Relaxed structures from a DFT study of these cases:
- Ga on In's site with added H near the interface of amorphous Al2O3 on bixbyite In2O3(001)
- Ga on In's site near the interface of amorphous Al2O3 on bixbyite In2O3(001)

They can include metastable forms and reference structures, such as a clean host or a free molecule. Learned potentials proposed many of the starting structures, and made any amorphous part.

A periodic cell (Al44GaHIn47O138, charge +1), relaxed in r2SCAN:
231
Lattice="10.1571 0 0 0 10.1571 0 0 0 26.5713" pbc="T T T"
O 6.481 4.028 0.128
O 1.96 4.529 0.272
O 3.871 9.481 0.351
In 2.671 7.778 0.94
In 7.872 2.7 1.111
In 0.077 4.971 1.071
In 7.59 7.762 1.127
In 0.205 9.839 1.054
In 5.284 0.585 1.243
In 2.698 2.795 1.227
In 5.336 5.437 1.248
O 9.311 1.251 2.097
O 1.185 6.446 2.143
O 6.301 9.107 2.127
O 4.188 4.048 2.239
O 3.993 6.802 2.331
O 1.707 9.181 2.413
O 3.652 1.351 2.55
O 8.731 4.145 2.484
O 6.778 6.351 2.519
O 9.06 8.67 2.462
O 6.493 1.754 2.626
O 1.365 3.639 2.681
In 7.818 0.136 3.31
In 2.638 5.258 3.307
In 0.467 7.779 3.64
In 5.498 7.778 3.65
In 9.962 2.692 3.675
In 4.901 2.691 3.761
In 2.641 0.177 3.986
In 7.776 5.243 4.05
O 6.42 3.705 4.827
O 9.091 6.83 4.8
O 3.988 8.747 4.753
O 6.771 9.22 4.846
O 8.723 1.292 4.871
O 1.332 1.735 4.853
O 3.629 4.156 4.924
O 1.713 6.368 4.887
O 6.295 6.464 5.233
O 1.23 9.134 5.214
O 4.073 1.363 5.29
O 9.195 4.052 5.273
In 0.135 0.531 6.218
In 2.666 2.731 6.243
In 7.751 2.716 6.216
In 5.183 4.931 6.229
In 0.141 5.609 6.217
In 2.657 7.799 6.201
In 7.733 7.811 6.182
In 5.211 9.99 6.192
O 6.311 1.389 7.187
O 4.07 6.463 7.205
O 9.157 9.162 7.166
O 1.242 4.081 7.274
O 6.754 4.15 7.546
O 8.711 6.407 7.543
O 3.621 9.234 7.537
O 1.684 1.321 7.613
O 6.397 8.778 7.618
O 9.085 1.765 7.659
O 3.979 3.699 7.722
O 1.32 6.847 7.654
In 7.728 0.195 8.396
In 2.636 5.274 8.463
In 4.849 7.824 8.728
In 9.937 7.848 8.717
In 0.453 2.735 8.785
In 5.559 2.73 8.774
In 7.713 5.299 9.036
In 2.672 0.192 9.097
O 9.105 3.797 9.842
O 6.405 6.861 9.83
O 3.998 1.762 9.93
O 1.315 8.796 9.882
O 8.711 9.242 9.935
O 6.805 1.328 9.951
O 3.629 6.388 9.955
O 1.543 4.258 10.162
O 6.38 4.089 10.311
O 9.207 6.485 10.298
O 4.08 9.171 10.31
O 1.225 1.413 10.386
Ga 10.155 5.078 11.037
In 5.2 0.558 11.314
In 2.664 2.701 11.338
In 7.838 2.772 11.269
In 5.246 5.617 11.258
In 2.666 7.809 11.258
In 7.714 7.825 11.271
In 0.112 10.001 11.312
O 4.094 4.054 12.137
O 6.272 9.148 12.233
O 1.164 6.256 12.256
O 9.166 1.397 12.403
O 9.084 4.258 12.488
O 6.446 1.87 12.615
O 6.832 6.334 12.568
O 9.096 8.773 12.64
H 0.755 4.04 12.723
O 4.039 6.906 12.654
O 1.677 9.116 12.656
O 3.615 1.298 12.831
O 1.477 3.482 13.062
In 7.645 0.128 13.443
In 2.796 5.326 13.382
In 0.403 7.663 13.759
In 4.922 2.721 13.855
In 5.543 7.721 13.934
In 9.93 2.557 14.063
In 7.938 5.283 14.081
In 2.585 10.155 14.274
O 3.896 4.284 14.795
O 8.937 6.948 14.847
O 7.006 8.925 14.882
O 6.749 3.534 15.046
O 4.179 8.995 14.994
O 1.076 1.289 15.109
O 8.677 1.091 15.221
O 5.813 1.188 15.16
O 6.175 6.117 15.21
O 2.121 6.243 15.207
O 9.344 4.128 15.298
O 1.125 8.814 15.434
Al 7.233 1.965 15.796
Al 8.011 8.014 15.949
Al 0.033 0.07 16.135
Al 4.796 0.094 16.085
O 3.369 1.133 16.244
Al 6.055 4.713 16.223
Al 3.069 4.874 16.274
O 1.611 3.804 16.367
Al 1.669 7.264 16.645
Al 0.066 4.721 16.706
Al 1.941 2.035 16.753
O 9.148 8.997 16.931
O 4.659 4.05 17.1
O 0.12 6.447 17.178
O 7.065 7.552 17.349
O 7.482 4.832 17.373
O 0.653 1.022 17.55
O 7.288 2.029 17.549
O 2.856 6.079 17.604
O 5.597 9.858 17.572
O 1.467 8.459 18.011
O 9.778 3.876 18.289
Al 8.006 3.429 18.414
Al 7.596 6.271 18.4
Al 9.878 8.084 18.382
O 2.468 2.757 18.452
Al 4.195 3.175 18.555
Al 5.865 8.254 18.576
Al 6.513 0.777 18.721
O 4.145 7.957 18.95
Al 0.76 0.667 19.298
Al 2.609 8.687 19.337
O 5.016 1.778 19.369
Al 1.106 3.556 19.351
Al 3.354 6.186 19.379
O 6.219 6.564 19.398
O 8.911 6.904 19.446
O 4.294 4.543 19.646
O 6.822 9.371 19.6
O 9.747 9.494 19.617
O 6.941 3.889 19.714
O 2.468 0.238 19.756
O 7.724 1.421 20.023
O 0.314 2.166 20.172
O 1.883 4.86 20.234
O 2.111 7.299 20.285
Al 5.949 5.298 20.601
Al 8.24 9.808 20.664
Al 3.946 0.991 20.773
Al 6.507 2.547 20.915
O 4.298 6.245 21.207
Al 8.575 6.759 21.258
Al 3.705 4.223 21.417
O 3.111 2.46 21.503
Al 9.284 2.253 21.574
Al 1.671 6.148 21.633
O 5.552 1.206 21.729
O 7.316 5.655 21.738
O 5.46 3.924 21.782
O 7.906 8.349 21.797
O 3.751 9.483 21.771
O 9.181 0.52 22.013
O 10.063 6.099 22
O 7.774 2.93 22.102
Al 4 7.704 22.19
O 0.164 3.378 22.505
O 2.507 4.664 22.68
Al 1.844 2.849 22.818
O 1.502 0.966 22.943
O 2.407 7.341 22.853
Al 6.95 4.221 23.086
Al 2.945 10.143 23.199
Al 6.953 8.283 23.343
Al 0.015 0.07 23.401
Al 9.967 4.944 23.405
Al 5.74 1.178 23.476
O 5.229 7.727 23.486
O 0.118 8.565 23.952
O 6.91 10.013 23.978
O 4.116 0.919 24.119
O 6.176 2.721 24.164
O 8.442 4.658 24.172
O 6.13 5.378 24.171
O 7.958 7.365 24.437
Al 1.763 7.7 24.531
O 1.669 3.153 24.602
O 0.863 5.872 24.561
O 2.502 9.347 24.656
O 9.499 1.056 24.777
Al 4.839 6.358 24.884
Al 2.335 4.874 25.156
O 4.115 4.587 25.309
Al 7.497 5.786 25.261
Al 7.93 0.355 25.371
O 3.141 6.812 25.444
Al 9.456 7.769 25.392
Al 0.473 2.256 25.569
Al 5.278 3.273 25.57
Al 3.232 0.476 25.745
O 6.026 6.737 26.286
O 0.881 8.076 26.327
O 8.615 9.148 26.302
O 4.224 2.014 26.432
O 1.596 1.175 26.526
O 6.952 1.173 26.521
O 8.794 6.338 26.546
O 9.597 3.228 26.561

A periodic cell (Al44GaHIn47O138, net moment 1 μB), relaxed in r2SCAN:
231
Lattice="10.1571 0 0 0 10.1571 0 0 0 26.5713" pbc="T T T"
O 6.505 4.049 0.11
O 1.973 4.523 0.269
O 3.894 9.485 0.339
In 2.688 7.784 0.951
In 7.888 2.708 1.116
In 0.098 4.971 1.09
In 7.617 7.768 1.142
In 0.224 9.846 1.064
In 5.303 0.585 1.249
In 2.72 2.797 1.24
In 5.365 5.447 1.262
O 9.326 1.256 2.091
O 1.212 6.453 2.136
O 6.324 9.11 2.13
O 4.216 4.045 2.229
O 4.02 6.805 2.328
O 1.733 9.184 2.404
O 3.676 1.351 2.543
O 8.749 4.147 2.481
O 6.81 6.352 2.523
O 9.088 8.672 2.463
O 6.518 1.758 2.621
O 1.381 3.649 2.679
In 7.84 0.136 3.327
In 2.671 5.26 3.318
In 9.988 2.687 3.687
In 0.493 7.777 3.651
In 5.531 7.774 3.67
In 4.931 2.691 3.769
In 2.672 0.171 3.991
In 7.803 5.236 4.064
O 1.359 1.72 4.838
O 6.454 3.693 4.84
O 9.12 6.822 4.807
O 4.014 8.742 4.753
O 8.755 1.28 4.878
O 3.669 4.155 4.914
O 1.743 6.369 4.882
O 6.805 9.204 4.856
O 6.333 6.451 5.239
O 1.259 9.126 5.208
O 4.107 1.353 5.28
O 9.22 4.043 5.266
In 0.165 0.509 6.232
In 2.695 2.722 6.23
In 7.785 2.705 6.235
In 5.231 4.918 6.249
In 0.173 5.599 6.221
In 2.687 7.795 6.212
In 7.772 7.79 6.21
In 5.239 9.98 6.204
O 6.342 1.372 7.192
O 1.275 4.064 7.231
O 4.113 6.459 7.203
O 9.202 9.129 7.194
O 3.659 9.222 7.546
O 1.719 1.306 7.595
O 6.811 4.131 7.585
O 8.751 6.372 7.575
O 1.355 6.838 7.65
O 6.429 8.754 7.626
O 9.111 1.75 7.672
O 4.023 3.686 7.696
In 7.764 0.16 8.396
In 2.682 5.27 8.437
In 4.89 7.805 8.749
In 0.497 2.732 8.771
In 5.569 2.71 8.776
In 9.969 7.779 8.774
In 2.688 0.177 9.097
In 7.808 5.245 9.101
O 6.787 1.258 9.946
O 4.004 1.758 9.946
O 6.451 6.826 9.861
O 1.333 8.781 9.896
O 9.199 3.709 9.975
O 1.647 4.252 10.048
O 3.663 6.39 9.961
O 8.732 9.205 9.957
O 6.412 4.062 10.342
O 4.093 9.156 10.322
O 1.238 1.384 10.362
O 9.273 6.369 10.388
In 7.816 2.653 11.22
Ga 0.213 4.938 11.198
In 5.175 0.538 11.332
In 2.631 2.706 11.336
In 5.235 5.603 11.271
In 2.677 7.807 11.274
In 7.738 7.812 11.289
In 0.127 10.01 11.312
H 8.065 5.091 12.014
O 4.095 4.036 12.154
O 1.172 6.365 12.25
O 6.27 9.133 12.259
O 9.182 1.453 12.427
O 8.7 4.477 12.443
O 6.434 1.843 12.632
O 6.825 6.333 12.617
O 1.189 3.706 12.653
O 4.012 6.866 12.691
O 9.088 8.813 12.668
O 1.676 9.148 12.671
O 3.59 1.312 12.856
In 2.676 5.263 13.337
In 7.649 0.148 13.455
In 4.905 2.742 13.844
In 0.394 7.7 13.771
In 5.493 7.751 13.935
In 10.075 2.672 13.97
In 2.573 0.022 14.28
In 7.842 5.361 14.285
O 3.751 4.225 14.779
O 8.908 7.024 14.902
O 6.96 8.966 14.908
O 4.154 9.025 15.026
O 1.099 1.37 15.107
O 6.715 3.58 15.101
O 8.697 1.134 15.225
O 5.805 1.234 15.186
O 2.065 6.268 15.207
O 9.362 4.177 15.258
O 6.039 6.136 15.277
O 1.093 8.873 15.447
Al 7.246 1.996 15.789
Al 8.001 8.117 15.981
Al 4.791 0.129 16.098
Al 10.156 0.152 16.118
O 3.368 1.158 16.3
Al 6.002 4.731 16.29
Al 3.022 4.915 16.254
O 1.576 3.838 16.398
Al 1.644 7.305 16.642
Al 0.047 4.763 16.703
Al 1.936 2.069 16.756
O 9.137 9.077 16.962
O 4.597 4.069 17.104
O 0.094 6.488 17.194
O 7.47 4.865 17.381
O 7.073 7.59 17.364
O 0.64 1.066 17.548
O 7.286 2.055 17.551
O 2.834 6.114 17.598
O 5.597 9.878 17.582
O 1.46 8.489 18.021
O 9.754 3.914 18.289
Al 7.994 3.451 18.419
Al 7.609 6.308 18.406
Al 9.871 8.132 18.39
O 2.442 2.776 18.469
Al 4.163 3.186 18.561
Al 5.858 8.278 18.583
Al 6.511 0.799 18.721
O 4.14 7.975 18.955
Al 0.762 0.702 19.291
Al 1.084 3.592 19.344
Al 2.608 8.712 19.342
O 5.009 1.8 19.371
Al 3.324 6.199 19.374
O 6.219 6.583 19.393
O 8.912 6.945 19.46
O 4.278 4.559 19.647
O 6.817 9.395 19.611
O 9.748 9.531 19.629
O 6.927 3.91 19.713
O 2.466 0.264 19.76
O 7.718 1.445 20.023
O 0.303 2.198 20.17
O 1.86 4.904 20.21
O 2.11 7.33 20.297
Al 5.948 5.323 20.6
Al 8.237 9.834 20.671
Al 3.947 1.01 20.776
Al 6.504 2.569 20.915
O 4.301 6.261 21.21
Al 8.578 6.785 21.269
Al 3.715 4.243 21.421
O 3.116 2.481 21.502
Al 9.285 2.274 21.578
Al 1.669 6.17 21.636
O 5.555 1.226 21.73
O 7.318 5.676 21.732
O 5.463 3.944 21.782
O 7.908 8.373 21.805
O 3.754 9.5 21.767
O 9.178 0.544 22.019
O 10.062 6.118 22.007
O 7.776 2.956 22.096
Al 4.003 7.72 22.192
O 0.166 3.396 22.506
O 2.499 4.684 22.658
Al 1.847 2.865 22.813
O 1.507 0.979 22.932
O 2.411 7.359 22.858
Al 6.955 4.242 23.087
Al 2.949 0.001 23.199
Al 0.02 0.085 23.402
Al 9.973 4.958 23.412
Al 6.957 8.299 23.352
Al 5.749 1.193 23.479
O 5.233 7.748 23.486
O 0.123 8.58 23.948
O 6.92 10.03 23.98
O 4.123 0.932 24.114
O 6.182 2.74 24.157
O 8.446 4.673 24.17
O 6.139 5.402 24.162
O 7.965 7.376 24.437
Al 1.77 7.715 24.542
O 1.68 3.165 24.592
O 0.875 5.879 24.558
O 2.511 9.363 24.654
O 9.512 1.072 24.776
Al 4.846 6.366 24.889
Al 2.345 4.886 25.163
O 4.124 4.592 25.287
Al 7.5 5.795 25.272
Al 7.945 0.369 25.376
O 3.15 6.817 25.442
Al 9.462 7.781 25.395
Al 0.491 2.269 25.573
Al 5.289 3.283 25.573
Al 3.248 0.488 25.748
O 6.034 6.744 26.284
O 0.895 8.081 26.316
O 8.628 9.162 26.302
O 4.241 2.023 26.427
O 1.614 1.185 26.52
O 6.959 1.193 26.511
O 8.807 6.349 26.543
O 9.608 3.241 26.554

A periodic cell (Al44GaHIn47O138, net moment 1 μB), relaxed in r2SCAN:
231
Lattice="10.1571 0 0 0 10.1571 0 0 0 26.5713" pbc="T T T"
O 6.508 4.049 0.107
O 1.972 4.52 0.261
O 3.897 9.483 0.336
In 2.692 7.779 0.94
In 7.892 2.708 1.111
In 0.098 4.972 1.078
In 7.615 7.766 1.138
In 0.227 9.841 1.056
In 5.306 0.582 1.243
In 2.722 2.796 1.231
In 5.367 5.447 1.256
O 9.334 1.254 2.089
O 1.216 6.449 2.129
O 6.325 9.109 2.132
O 4.223 4.042 2.22
O 4.024 6.805 2.326
O 1.739 9.18 2.399
O 3.684 1.35 2.541
O 8.757 4.145 2.481
O 6.811 6.349 2.524
O 9.091 8.67 2.459
O 6.529 1.757 2.616
O 1.392 3.645 2.678
In 7.847 0.135 3.318
In 2.679 5.259 3.304
In 0.5 7.775 3.638
In 10 2.682 3.679
In 5.535 7.771 3.669
In 4.95 2.692 3.754
In 2.687 0.161 3.982
In 7.81 5.236 4.063
O 1.375 1.709 4.832
O 6.466 3.688 4.846
O 9.127 6.828 4.804
O 4.024 8.738 4.76
O 8.768 1.274 4.876
O 3.69 4.157 4.9
O 1.754 6.367 4.871
O 6.811 9.211 4.854
O 6.343 6.454 5.246
O 1.267 9.115 5.204
O 4.141 1.345 5.27
O 9.231 4.04 5.263
In 0.173 0.493 6.22
In 2.737 2.711 6.198
In 7.803 2.695 6.232
In 5.237 4.915 6.244
In 0.184 5.602 6.199
In 2.694 7.785 6.208
In 7.782 7.816 6.203
In 5.256 9.977 6.215
O 6.375 1.361 7.212
O 1.316 4.065 7.178
O 4.116 6.449 7.212
O 9.209 9.141 7.217
O 3.659 9.214 7.548
O 1.77 1.274 7.566
O 6.829 4.123 7.585
O 8.745 6.381 7.558
O 1.355 6.819 7.642
O 6.435 8.758 7.642
O 9.145 1.768 7.676
O 4.044 3.672 7.697
In 7.782 0.165 8.453
In 2.688 5.259 8.453
In 0.608 2.713 8.67
In 5.586 2.682 8.784
In 9.97 7.737 8.777
In 4.869 7.815 8.752
In 2.684 0.148 9.113
In 7.684 5.351 9.058
O 4.012 1.735 9.943
O 6.414 6.858 9.872
O 1.321 8.74 9.902
O 6.796 1.28 10.002
O 1.613 4.221 10.024
O 3.659 6.376 9.976
O 8.724 9.108 9.969
O 9.404 3.23 10.284
O 6.439 4.089 10.309
O 9.237 6.144 10.347
O 4.071 9.137 10.336
O 1.24 1.349 10.368
H 9.898 2.542 10.783
In 2.664 2.696 11.328
In 5.228 5.604 11.302
In 7.735 7.742 11.337
In 2.658 7.782 11.295
In 0.116 9.952 11.336
In 5.166 0.504 11.354
In 7.652 2.746 11.431
Ga 0.159 4.87 11.371
O 4.135 4.013 12.166
O 1.134 6.336 12.277
O 6.272 9.108 12.259
O 9.156 1.355 12.413
O 8.808 4.209 12.612
O 6.763 6.348 12.63
O 6.361 1.774 12.718
O 1.273 3.668 12.663
O 3.979 6.854 12.706
O 9.092 8.725 12.674
O 1.664 9.116 12.685
O 3.566 1.293 12.856
In 2.677 5.248 13.348
In 7.666 0.09 13.463
In 0.4 7.663 13.827
In 4.85 2.703 13.918
In 9.979 2.738 13.926
In 5.473 7.735 13.959
In 7.853 5.306 14.164
In 2.525 0.037 14.296
O 3.718 4.219 14.796
O 8.886 6.974 14.898
O 6.945 8.945 14.917
O 4.121 9.019 15.03
O 1.036 1.413 15.085
O 6.687 3.561 15.091
O 8.65 1.109 15.22
O 5.759 1.23 15.25
O 2.054 6.295 15.209
O 9.308 4.151 15.347
O 6.056 6.126 15.262
O 1.07 8.899 15.455
Al 7.222 1.989 15.798
Al 7.982 8.07 15.976
Al 4.74 0.114 16.121
Al 10.107 0.172 16.106
O 3.308 1.15 16.274
Al 6.021 4.733 16.28
Al 3.014 4.924 16.273
O 1.561 3.869 16.425
Al 1.887 2.088 16.733
Al 0.018 4.774 16.735
Al 1.644 7.316 16.66
O 9.114 9.061 16.949
O 4.6 4.082 17.101
O 0.091 6.505 17.21
O 7.456 4.865 17.403
O 7.045 7.584 17.372
O 0.605 1.077 17.54
O 7.28 2.052 17.562
O 2.833 6.131 17.607
O 5.551 9.875 17.606
O 1.451 8.505 18.029
O 9.744 3.93 18.328
Al 7.987 3.453 18.427
Al 7.587 6.308 18.419
Al 9.856 8.131 18.38
O 2.434 2.773 18.465
Al 4.156 3.193 18.554
Al 5.843 8.279 18.595
Al 6.497 0.8 18.724
O 4.127 7.975 18.98
Al 0.75 0.7 19.279
O 4.999 1.808 19.374
Al 1.082 3.586 19.356
Al 3.33 6.209 19.383
O 6.205 6.589 19.415
Al 2.592 8.712 19.357
O 8.897 6.946 19.463
O 4.275 4.564 19.646
O 6.81 9.396 19.611
O 9.736 9.531 19.623
O 6.918 3.908 19.724
O 2.453 0.266 19.762
O 7.71 1.444 20.032
O 0.299 2.188 20.175
O 1.869 4.886 20.238
O 2.091 7.321 20.298
Al 5.937 5.314 20.606
Al 8.23 9.831 20.669
Al 3.932 1.013 20.771
Al 6.489 2.566 20.918
O 4.282 6.256 21.218
Al 8.567 6.78 21.268
Al 3.693 4.246 21.418
O 3.102 2.481 21.504
Al 9.27 2.268 21.572
Al 1.66 6.167 21.642
O 5.54 1.222 21.731
O 7.308 5.672 21.74
O 5.446 3.942 21.788
O 7.9 8.369 21.806
O 3.742 9.495 21.767
O 9.168 0.538 22.021
O 10.052 6.113 22.009
O 7.763 2.95 22.101
Al 3.994 7.718 22.195
O 0.154 3.389 22.507
O 2.493 4.681 22.682
Al 1.835 2.859 22.813
O 1.499 0.974 22.934
O 2.402 7.357 22.86
Al 6.946 4.239 23.087
Al 2.941 10.154 23.198
Al 0.013 0.081 23.399
Al 9.963 4.953 23.41
Al 6.951 8.294 23.351
Al 5.741 1.19 23.477
O 5.226 7.743 23.487
O 0.117 8.576 23.948
O 6.912 10.025 23.981
O 4.117 0.927 24.114
O 6.176 2.735 24.159
O 8.438 4.667 24.173
O 6.132 5.396 24.166
O 7.958 7.371 24.437
Al 1.764 7.713 24.541
O 1.676 3.155 24.593
O 0.864 5.876 24.562
O 2.505 9.359 24.656
O 9.508 1.065 24.779
Al 4.841 6.366 24.888
Al 2.34 4.876 25.148
O 4.12 4.592 25.295
Al 7.495 5.788 25.272
Al 7.941 0.363 25.373
O 3.146 6.818 25.442
Al 9.458 7.774 25.392
Al 0.488 2.26 25.572
Al 5.287 3.285 25.571
Al 3.248 0.484 25.745
O 6.031 6.746 26.284
O 0.89 8.078 26.317
O 8.623 9.155 26.3
O 4.243 2.02 26.426
O 1.615 1.18 26.521
O 6.962 1.189 26.514
O 8.803 6.345 26.543
O 9.61 3.237 26.553

A periodic cell (Al44GaHIn47O138, net moment 1 μB), relaxed in r2SCAN:
231
Lattice="10.1571 0 0 0 10.1571 0 0 0 26.5713" pbc="T T T"
O 6.485 4.034 0.111
O 1.955 4.517 0.258
O 3.873 9.475 0.339
In 2.668 7.774 0.943
In 7.87 2.698 1.109
In 0.08 4.963 1.078
In 7.595 7.758 1.131
In 0.204 9.837 1.056
In 5.282 0.58 1.242
In 2.699 2.792 1.229
In 5.341 5.437 1.253
O 9.309 1.25 2.085
O 1.188 6.446 2.134
O 6.303 9.104 2.118
O 4.19 4.042 2.228
O 3.996 6.798 2.323
O 1.71 9.179 2.402
O 3.652 1.347 2.54
O 8.727 4.143 2.475
O 6.783 6.349 2.513
O 9.064 8.669 2.454
O 6.493 1.754 2.614
O 1.359 3.643 2.67
In 7.818 0.135 3.312
In 2.642 5.257 3.311
In 0.468 7.776 3.643
In 9.963 2.691 3.677
In 5.499 7.778 3.654
In 4.903 2.689 3.762
In 2.642 0.175 3.987
In 7.777 5.242 4.053
O 3.985 8.747 4.745
O 1.335 1.734 4.843
O 6.423 3.703 4.82
O 9.09 6.828 4.793
O 6.77 9.219 4.839
O 8.725 1.291 4.864
O 3.631 4.155 4.915
O 1.713 6.368 4.881
O 6.296 6.462 5.226
O 1.228 9.133 5.204
O 4.074 1.362 5.281
O 9.199 4.05 5.264
In 0.137 0.529 6.22
In 2.666 2.73 6.244
In 7.753 2.716 6.218
In 5.184 4.932 6.231
In 0.142 5.606 6.221
In 2.657 7.8 6.204
In 7.735 7.811 6.184
In 5.211 9.992 6.194
O 6.31 1.39 7.185
O 4.071 6.465 7.204
O 9.159 9.16 7.164
O 1.243 4.079 7.273
O 6.756 4.151 7.542
O 8.715 6.406 7.54
O 3.623 9.236 7.534
O 1.685 1.318 7.606
O 6.399 8.777 7.614
O 9.085 1.766 7.655
O 3.98 3.698 7.716
O 1.324 6.847 7.651
In 7.73 0.195 8.397
In 2.639 5.272 8.467
In 4.852 7.824 8.728
In 9.942 7.848 8.718
In 0.453 2.734 8.786
In 5.559 2.731 8.773
In 7.716 5.299 9.035
In 2.674 0.195 9.097
O 9.107 3.801 9.846
O 6.41 6.862 9.83
O 4 1.766 9.935
O 1.318 8.797 9.885
O 8.712 9.243 9.937
O 6.806 1.326 9.954
O 3.635 6.386 9.961
O 1.547 4.262 10.173
O 6.382 4.088 10.313
O 9.21 6.487 10.305
O 4.083 9.172 10.31
O 1.228 1.417 10.387
Ga -0.001 5.076 11.04
In 5.202 0.557 11.311
In 2.667 2.708 11.338
In 7.84 2.77 11.268
In 5.252 5.618 11.257
In 2.667 7.81 11.256
In 7.716 7.827 11.267
In 0.114 10.006 11.307
O 4.105 4.056 12.154
O 6.271 9.146 12.242
O 1.167 6.255 12.274
O 9.172 1.398 12.41
O 9.087 4.254 12.501
O 6.452 1.866 12.624
O 6.834 6.339 12.575
O 9.093 8.777 12.645
H 0.792 4.068 12.741
O 4.044 6.916 12.661
O 1.675 9.119 12.661
O 3.616 1.303 12.843
O 1.496 3.491 13.086
In 7.652 0.13 13.437
In 2.811 5.338 13.389
In 4.927 2.729 13.848
In 0.398 7.67 13.754
In 5.547 7.732 13.931
In 9.932 2.568 14.055
In 7.944 5.289 14.079
In 2.585 0.002 14.269
O 3.928 4.311 14.812
O 8.941 6.951 14.862
O 7.004 8.94 14.891
O 4.175 9 15.009
O 1.081 1.298 15.119
O 6.755 3.54 15.051
O 8.682 1.094 15.232
O 5.807 1.203 15.178
O 6.186 6.136 15.223
O 2.13 6.243 15.225
O 9.349 4.131 15.311
O 1.124 8.816 15.441
Al 7.237 1.968 15.796
Al 8.005 8.019 15.949
Al 0.026 0.077 16.133
Al 4.792 0.103 16.092
Al 6.041 4.718 16.21
O 3.37 1.138 16.273
Al 3.074 4.887 16.281
O 1.621 3.812 16.382
Al 1.672 7.278 16.642
Al 0.074 4.731 16.707
Al 1.936 2.036 16.753
O 9.147 8.999 16.936
O 4.661 4.054 17.113
O 0.129 6.455 17.191
O 7.471 4.839 17.373
O 7.064 7.564 17.358
O 0.646 1.026 17.554
O 7.293 2.029 17.555
O 2.863 6.089 17.616
O 5.594 9.861 17.58
O 1.468 8.466 18.017
O 9.775 3.884 18.292
Al 8.002 3.441 18.404
Al 7.589 6.275 18.397
Al 9.878 8.08 18.377
O 2.463 2.753 18.463
Al 4.189 3.171 18.555
Al 5.862 8.259 18.578
Al 6.516 0.777 18.721
O 4.146 7.964 18.965
Al 0.757 0.665 19.296
Al 2.607 8.687 19.344
O 5.018 1.78 19.375
Al 1.101 3.556 19.351
Al 3.357 6.188 19.384
O 6.212 6.562 19.397
O 8.905 6.903 19.446
O 6.82 9.371 19.605
O 9.746 9.489 19.62
O 6.94 3.883 19.714
O 4.289 4.538 19.65
O 2.464 0.238 19.761
O 7.723 1.414 20.032
O 0.308 2.163 20.171
O 1.877 4.857 20.237
O 2.109 7.297 20.289
Al 5.947 5.29 20.596
Al 8.239 9.803 20.665
Al 3.943 0.989 20.773
Al 6.501 2.541 20.912
O 4.295 6.242 21.209
Al 8.571 6.755 21.256
Al 3.701 4.219 21.416
O 3.108 2.457 21.503
Al 9.274 2.246 21.567
Al 1.666 6.143 21.634
O 5.548 1.201 21.73
O 7.314 5.649 21.732
O 5.456 3.919 21.781
O 7.903 8.344 21.797
O 3.747 9.479 21.768
O 9.178 0.515 22.013
O 10.057 6.094 21.997
O 7.767 2.925 22.102
Al 3.995 7.7 22.19
O 0.156 3.374 22.497
O 2.502 4.66 22.677
Al 1.837 2.844 22.812
O 1.498 0.96 22.934
O 2.402 7.338 22.852
Al 6.944 4.217 23.084
Al 2.941 10.139 23.196
Al 6.949 8.277 23.343
Al 0.013 0.065 23.401
Al 9.96 4.937 23.403
Al 5.738 1.173 23.477
O 5.225 7.726 23.482
O 0.112 8.559 23.944
O 6.909 10.009 23.974
O 4.113 0.913 24.114
O 6.17 2.719 24.158
O 8.435 4.652 24.168
O 6.126 5.378 24.16
O 7.954 7.356 24.432
Al 1.757 7.696 24.534
O 1.663 3.146 24.591
O 0.859 5.864 24.552
O 2.497 9.345 24.651
O 9.498 1.054 24.772
Al 4.834 6.349 24.882
Al 2.332 4.869 25.147
O 4.111 4.578 25.291
Al 7.488 5.776 25.265
Al 7.93 0.352 25.37
O 3.137 6.803 25.435
Al 9.45 7.762 25.39
Al 0.472 2.253 25.568
Al 5.275 3.269 25.568
Al 3.229 0.473 25.744
O 6.02 6.73 26.278
O 0.88 8.065 26.313
O 8.613 9.144 26.294
O 4.223 2.011 26.424
O 1.596 1.171 26.517
O 6.946 1.176 26.508
O 8.791 6.334 26.54
O 9.591 3.227 26.551
